Relaxed structures from a DFT study of an ordered monolayer of the thiol C2H6S (R-SH → RS* + ½ H2, R = ethyl) on bare Co(0001)

They can include metastable forms, forms that only their symmetry keeps from distorting, and reference structures, such as a clean host or a free molecule. Many lattices were held, and may come from another functional. Learned potentials proposed many of the starting structures, and made any amorphous part.

A slab (4 C, 28 Co, 10 H and 2 S atoms, net moment 45.1 μB), relaxed in rev-vdW-DF2 with the first 14 atoms held:
44
Lattice="-8.6217 -2.1333 0 0 -4.2666 0 0 0 30" pbc="T T F"
Co -6.158 -4.978 1
Co -3.695 -4.978 1
Co -7.39 -2.844 1
Co -4.927 -2.844 1
Co -2.463 -2.844 1
Co 0 -2.844 1
Co -1.232 -0.711 1
Co -7.39 -5.689 3.001
Co -6.158 -3.556 3.001
Co -3.695 -3.555 3.001
Co -1.232 -3.555 3.001
Co -4.927 -1.422 3.001
Co -2.463 -1.422 3.001
Co 0 -1.422 3.001
Co -8.619 -4.967 5.027
Co -6.147 -4.968 5.025
Co -3.69 -4.976 5.02
Co -7.389 -2.844 5.018
Co -2.462 -2.835 5.033
Co -1.23 -0.709 5.048
Co -4.923 -2.844 5.05
Co -7.38 -5.673 6.934
Co -8.595 -3.561 6.995
Co -6.202 -3.558 6.998
Co -3.674 -3.556 6.99
Co -1.213 -3.532 6.968
Co -4.928 -1.421 6.982
Co -2.473 -1.416 6.994
S -4.905 -2.86 8.715
S -1.197 -0.892 8.733
H -7.872 -5.113 9.76
H -3.809 -1.123 9.968
H -1.717 -2.803 10.112
H -5.575 -5.341 10.193
C -4.697 -1.734 10.193
C -1.065 -1.932 10.284
C -8.255 -4.475 10.575
H -7.598 -3.596 10.659
H -1.49 -1.305 11.085
H -3.702 -3.213 11.446
H -8.207 -5.048 11.52
C -4.562 -2.525 11.483
H -5.465 -3.119 11.692
H -4.407 -1.833 12.329

A slab (4 C, 28 Co, 10 H and 2 S atoms, net moment 45 μB), relaxed in rev-vdW-DF2 with the first 14 atoms held:
44
Lattice="-8.6217 -2.1333 0 0 -4.2666 0 0 0 30" pbc="T T F"
Co -6.158 -4.978 1
Co -3.695 -4.978 1
Co -7.39 -2.844 1
Co -4.927 -2.844 1
Co -2.463 -2.844 1
Co 0 -2.844 1
Co -1.232 -0.711 1
Co -7.39 -5.689 3.001
Co -6.158 -3.556 3.001
Co -3.695 -3.555 3.001
Co -1.232 -3.555 3.001
Co -4.927 -1.422 3.001
Co -2.463 -1.422 3.001
Co 0 -1.422 3.001
Co -8.61 -4.978 5.018
Co -6.144 -4.965 5.034
Co -3.692 -4.974 5.033
Co -7.372 -2.837 5.025
Co -2.454 -2.837 5.036
Co -1.232 -0.701 5.029
Co -4.922 -2.832 5.051
Co -0.002 -1.43 6.931
Co -7.377 -5.685 6.957
Co -6.206 -3.551 7.011
Co -3.706 -3.554 6.966
Co -1.169 -3.552 6.991
Co -4.934 -1.399 7.014
Co -2.451 -1.399 6.981
S -2.422 -4.197 8.698
S -5.764 -2.397 8.848
H -7.688 -5.162 9.311
C -7.12 -5.907 9.898
H -3.338 -1.664 10.084
H -1.551 -1.71 10.088
H -7.802 -2.468 10.151
C -2.428 -1.052 10.192
H -5.813 -4.454 10.832
C -6.484 -5.277 11.128
C -2.416 -4.51 11.476
H -3.286 -3.834 11.526
H -1.502 -3.902 11.565
H -5.897 -1.751 11.697
H -7.261 -4.869 11.798
H -2.462 -0.924 12.344

A slab (4 C, 28 Co, 10 H and 2 S atoms, net moment 45.4 μB), relaxed in rev-vdW-DF2 with the first 14 atoms held:
44
Lattice="-6.1583 2.1333 0 -4.9267 -4.2666 0 0 0 30" pbc="T T F"
Co -7.39 -2.844 1
Co -4.927 -2.844 1
Co -8.622 -0.711 1
Co -6.158 -0.711 1
Co -3.695 -0.711 1
Co -1.232 -0.711 1
Co -4.927 1.422 1
Co -6.158 -3.555 3.001
Co -9.853 -1.422 3.001
Co -7.39 -1.422 3.001
Co -4.927 -1.422 3.001
Co -2.463 -1.422 3.001
Co -6.158 0.711 3.001
Co -3.695 0.711 3.001
Co -7.395 -2.841 5.009
Co -4.924 -2.833 5.014
Co -3.693 -0.709 5.043
Co -1.228 -0.716 5.004
Co -4.928 1.428 5.05
Co -8.621 -0.712 5.051
Co -6.155 -0.708 5.053
Co -6.166 -3.561 6.918
Co -7.358 -1.463 6.998
Co -9.915 -1.413 6.999
Co -4.938 -1.447 7.014
Co -2.433 -1.403 6.981
Co -6.178 0.748 7.006
Co -3.648 0.709 6.985
S -8.617 -0.702 8.663
S -4.925 0.033 8.664
H -0.925 -0.563 9.83
H -2.574 0.022 9.841
C -1.879 -0.646 10.368
C -8.54 0.058 10.364
C -5.122 -0.021 10.518
H -6.167 -0.293 10.684
H -3.401 -2.183 10.758
H -10.239 -2.146 10.82
H -4.507 -0.857 10.862
H -7.91 -0.623 10.956
H -8.596 -2.777 11.075
C -4.737 1.272 11.211
H -1.743 -0.288 11.405
H -4.937 1.186 12.294

A slab (2 C, 16 Co, 5 H and 1 S atoms, net moment 26.1 μB), relaxed in rev-vdW-DF2 with the first 8 atoms held:
24
Lattice="2.4633 4.2666 0 -4.9267 0 0 0 0 30" pbc="T T F"
Co -2.463 1.422 1
Co 0 1.422 1
Co -1.232 3.555 1
Co 1.232 3.555 1
Co -3.695 0.711 3.001
Co -1.232 0.711 3.001
Co -2.463 2.844 3.001
Co 0 2.844 3.001
Co -2.472 1.427 5.028
Co 0.002 1.428 5.021
Co -1.233 3.556 5.043
Co 1.227 3.553 5.029
Co -1.238 0.714 6.933
Co -3.702 0.732 6.987
Co -2.493 2.837 6.99
Co 0.031 2.826 6.999
S -1.177 3.584 8.672
H -1.318 0.893 9.706
H -3.785 1.198 10.185
C -3.292 0.218 10.281
C -1.803 0.337 10.525
H 1.135 3.611 10.591
H -1.337 3.892 11.059
H -1.615 0.88 11.469

A slab (2 C, 16 Co, 5 H and 1 S atoms, net moment 26 μB), relaxed in rev-vdW-DF2 with the first 8 atoms held:
24
Lattice="-4.9267 0 0 0 -4.2666 0 0 0 30" pbc="T T F"
Co -2.463 -2.844 1
Co 0 -2.844 1
Co -3.695 -0.711 1
Co -1.232 -0.711 1
Co -3.695 -3.555 3.001
Co -1.232 -3.555 3.001
Co -2.463 -1.422 3.001
Co 0 -1.422 3.001
Co -4.926 -2.851 5.029
Co -3.689 -0.71 5.029
Co -1.236 -0.711 5.028
Co -2.465 -2.85 5.052
Co -4.922 -1.411 6.937
Co -3.727 -3.568 7.007
Co -1.204 -3.569 6.997
Co -2.458 -1.421 6.993
S -2.518 -2.842 8.704
H -4.668 -0.914 9.626
H -2.225 -0.974 10.215
C -2.844 -1.882 10.283
H -4.922 -2.485 10.438
C -4.316 -1.566 10.446
H -2.464 -2.527 11.092
H -4.487 -1.041 11.403

A slab (2 C, 16 Co, 5 H and 1 S atoms, net moment 25.9 μB), relaxed in rev-vdW-DF2 with the first 8 atoms held:
24
Lattice="-4.9267 0 0 0 -4.2666 0 0 0 30" pbc="T T F"
Co -2.463 -2.844 1
Co 0 -2.844 1
Co -3.695 -0.711 1
Co -1.232 -0.711 1
Co -3.695 -3.555 3.001
Co -1.232 -3.555 3.001
Co -2.463 -1.422 3.001
Co 0 -1.422 3.001
Co -4.926 -2.852 5.012
Co -3.691 -0.704 5.032
Co -1.236 -0.706 5.033
Co -2.462 -2.846 5.05
Co -4.924 -1.411 6.934
Co -3.725 -3.558 6.997
Co -1.193 -3.567 7
Co -2.468 -1.397 6.987
S -2.456 -2.985 8.693
H -4.489 -0.693 9.809
H -2.031 -0.526 10.234
C -2.673 -3.902 10.314
H -4.761 -3.36 10.544
C -4.122 -4.256 10.575
H -2.264 -3.222 11.079
H -4.225 -0.461 11.569

A slab (2 C, 20 Co, 5 H and 1 S atoms, net moment 32.3 μB), relaxed in rev-vdW-DF2 with the first 10 atoms held:
28
Lattice="-6.1583 -2.1333 0 0 -4.2666 0 0 0 30" pbc="T T F"
Co -3.695 -4.978 1
Co -4.927 -2.844 1
Co -2.463 -2.844 1
Co 0 -2.844 1
Co -1.232 -0.711 1
Co -4.927 -5.689 3.001
Co -3.695 -3.555 3.001
Co -1.232 -3.555 3.001
Co -2.463 -1.422 3.001
Co 0 -1.422 3.001
Co -3.696 -4.976 5.03
Co -4.929 -2.836 5.029
Co -2.456 -2.843 5.028
Co -1.223 -0.703 5.027
Co -6.157 -4.975 5.06
Co -3.685 -3.55 6.946
Co -2.463 -1.417 6.948
Co -4.878 -5.702 7.012
Co -1.283 -3.569 7.014
Co -6.15 -3.549 6.991
S -0.068 -2.853 8.692
H -2.281 -0.944 9.519
H -6.037 -3.177 10.277
H -2.607 -2.533 10.266
C -0.51 -1.947 10.273
C -1.99 -1.623 10.342
H -0.191 -2.622 11.082
H -2.223 -1.121 11.298

A slab (2 C, 20 Co, 5 H and 1 S atoms, net moment 32.2 μB), relaxed in rev-vdW-DF2 with the first 10 atoms held:
28
Lattice="-6.1583 -2.1333 0 0 -4.2666 0 0 0 30" pbc="T T F"
Co -3.695 -4.978 1
Co -4.927 -2.844 1
Co -2.463 -2.844 1
Co 0 -2.844 1
Co -1.232 -0.711 1
Co -4.927 -5.689 3.001
Co -3.695 -3.555 3.001
Co -1.232 -3.555 3.001
Co -2.463 -1.422 3.001
Co 0 -1.422 3.001
Co -3.689 -4.967 5.038
Co -4.918 -2.842 5.023
Co -0.003 -2.842 5.02
Co -1.234 -0.7 5.033
Co -2.464 -2.837 5.059
Co -4.949 -5.683 6.946
Co -6.138 -3.549 6.947
Co -3.744 -3.571 7.017
Co -1.185 -3.561 7.001
Co -2.458 -1.395 6.995
S -2.456 -3.004 8.686
H -0.405 -0.666 9.792
H -2.885 -4.804 10.223
C -2.245 -3.912 10.31
C -0.793 -4.265 10.579
H -0.158 -3.366 10.603
H -2.663 -3.233 11.07
H -0.706 -0.513 11.552

A slab (2 C, 20 Co, 5 H and 1 S atoms, net moment 32.2 μB), relaxed in rev-vdW-DF2 with the first 10 atoms held:
28
Lattice="-6.1583 -2.1333 0 0 -4.2666 0 0 0 30" pbc="T T F"
Co -3.695 -4.978 1
Co -4.927 -2.844 1
Co -2.463 -2.844 1
Co 0 -2.844 1
Co -1.232 -0.711 1
Co -4.927 -5.689 3.001
Co -3.695 -3.555 3.001
Co -1.232 -3.555 3.001
Co -2.463 -1.422 3.001
Co 0 -1.422 3.001
Co -6.153 -4.968 5.039
Co -3.693 -4.967 5.043
Co -2.467 -2.843 5.017
Co -1.22 -0.709 5.015
Co -4.921 -2.839 5.057
Co -1.249 -3.557 6.944
Co -2.439 -1.421 6.946
Co -4.927 -5.701 6.992
Co -3.655 -3.539 7.025
Co -0.031 -1.414 7.013
S -4.93 -4.086 8.716
H -0.779 -4.241 9.821
H -4.44 -2.222 10.166
C -5.076 -3.107 10.31
C -0.359 -0.613 10.617
H -0.99 -1.512 10.697
H -4.629 -3.758 11.077
H -0.412 -4.328 11.572
